Relaxed structures: Fm-3m HoTe(100) on Fm-3m MnO(100)

2 cells of HoTe(100) on 2 of MnO(100), with [010] along [01-1]; the film is strained by +3.2% and +1.1% in the plane and −0.3% along its normal. The learned potential PET-MAD placed the film on the substrate, for up to three pairs of terminations. DFT then relaxed up to 6 Å on each side of the interface, with the rest of the substrate held and the rest of the film rigid, and the same atoms of each slab alone.

The interface (8 Ho, 36 Mn, 36 O and 8 Te atoms), relaxed in r2SCAN+rVV10:
88
Lattice="0 6.158 0 -6.2823 0 0 0 0 44.8" pbc="T T F"
O -4.712 1.037 7.058
O -1.571 1.037 7.058
Mn -3.141 2.577 7.058
Mn 0 2.577 7.058
O -4.712 4.116 7.058
O -1.571 4.116 7.058
Mn -3.141 5.656 7.058
Mn 0 5.656 7.058
Mn -4.712 1.1 9.256
Mn -1.571 1.1 9.256
O -3.141 2.639 9.256
O 0 2.639 9.256
Mn -4.712 4.179 9.256
Mn -1.571 4.179 9.256
O -3.141 5.718 9.256
O 0 5.718 9.256
O -4.712 1.163 11.454
O -1.571 1.163 11.454
Mn -3.141 2.702 11.454
Mn 0 2.702 11.454
O -4.712 4.242 11.454
O -1.571 4.242 11.454
Mn -3.141 5.781 11.454
Mn 0 5.781 11.454
Mn -4.712 1.226 13.653
Mn -1.571 1.226 13.653
O -3.141 2.765 13.653
O 0 2.765 13.653
Mn -4.712 4.304 13.653
Mn -1.571 4.304 13.653
O -3.141 5.844 13.653
O 0 5.844 13.653
O -4.712 1.288 15.851
O -1.571 1.288 15.851
Mn -3.141 2.828 15.851
Mn 0 2.828 15.851
O -4.712 4.367 15.851
O -1.571 4.367 15.851
Mn -3.141 5.907 15.851
Mn 0 5.907 15.851
Mn -4.712 1.351 18.049
Mn -1.571 1.351 18.049
O -3.141 2.891 18.049
O 0 2.891 18.049
Mn -4.712 4.43 18.049
Mn -1.571 4.43 18.049
O -3.141 5.97 18.049
O 0 5.97 18.049
O -4.71 1.403 20.248
O -1.566 4.482 20.248
O -1.565 1.407 20.287
Mn -6.281 2.942 20.273
Mn -3.136 2.943 20.272
O -4.711 4.487 20.287
Mn -6.277 6.021 20.271
Mn -3.14 6.022 20.273
Mn -4.707 1.492 22.459
Mn -1.561 1.458 22.466
O -6.281 3.008 22.506
O -3.134 3.01 22.491
Mn -4.708 4.537 22.466
Mn -1.563 4.571 22.46
O -6.271 6.088 22.511
O -3.135 6.088 22.487
O -4.634 1.496 24.504
O -1.629 4.587 24.506
Mn -3.137 3.059 24.746
Mn -6.249 0.008 24.775
Mn -0.012 3.092 24.788
Mn -3.124 6.142 24.76
O -1.505 1.524 25.105
O -4.749 4.594 25.105
Ho -1.28 1.557 27.394
Ho -4.941 4.537 27.395
Te -4.487 1.467 27.535
Te -1.73 4.623 27.539
Ho -4.818 1.504 30.487
Ho -1.363 4.536 30.486
Te -1.612 1.465 30.633
Te -4.569 4.575 30.633
Te -4.658 1.481 33.492
Te -1.517 4.56 33.492
Ho -1.518 1.479 33.867
Ho -4.659 4.558 33.867
Ho -4.672 1.485 36.409
Ho -1.531 4.564 36.409
Te -1.53 1.484 36.976
Te -4.671 4.564 36.976

The strained slab of Fm-3m HoTe(100) alone (8 Ho and 8 Te atoms), relaxed in r2SCAN+rVV10:
16
Lattice="0 6.158 0 -6.2823 0 0 0 0 23.04" pbc="T T F"
Te -4.433 1.454 6.682
Te -1.657 4.552 6.682
Ho -1.198 1.481 7.348
Ho -4.892 4.526 7.349
Ho -4.921 1.478 9.735
Ho -1.167 4.525 9.736
Te -1.714 1.451 10.256
Te -4.373 4.551 10.256
Te -4.611 1.461 12.947
Te -1.469 4.54 12.947
Ho -1.47 1.459 13.322
Ho -4.611 4.538 13.322
Ho -4.624 1.466 15.864
Ho -1.483 4.544 15.864
Te -1.482 1.465 16.432
Te -4.623 4.544 16.432
